Relaxed surfaces of Ag4PtH (R-3m)

Miller indices refer to the conventional cell with roughly a = 2.9 Å, c = 76.9 Å. A slab's termination, or an adsorbate's site, needn't be the most stable one. Unless it was free, the lattice is the bulk crystal's, which may come from another functional.

A (0001) slab (8 Ag, 2 H and 2 Pt atoms), relaxed in r2SCAN+D4:
12
Lattice="2.8168 0 0 -1.4084 2.4394 0 0 0 39.2051" pbc="T T F"
H 0 0 7.19
Pt 0 0 8.724
Ag 0 1.626 11.164
Ag 1.408 0.813 13.562
Ag 0 0 15.976
Ag 0 1.626 18.394
Ag 1.408 0.813 20.811
Ag 0 0 23.229
Ag 0 1.626 25.643
Ag 1.408 0.813 28.041
Pt 0 0 30.481
H 0 0 32.015
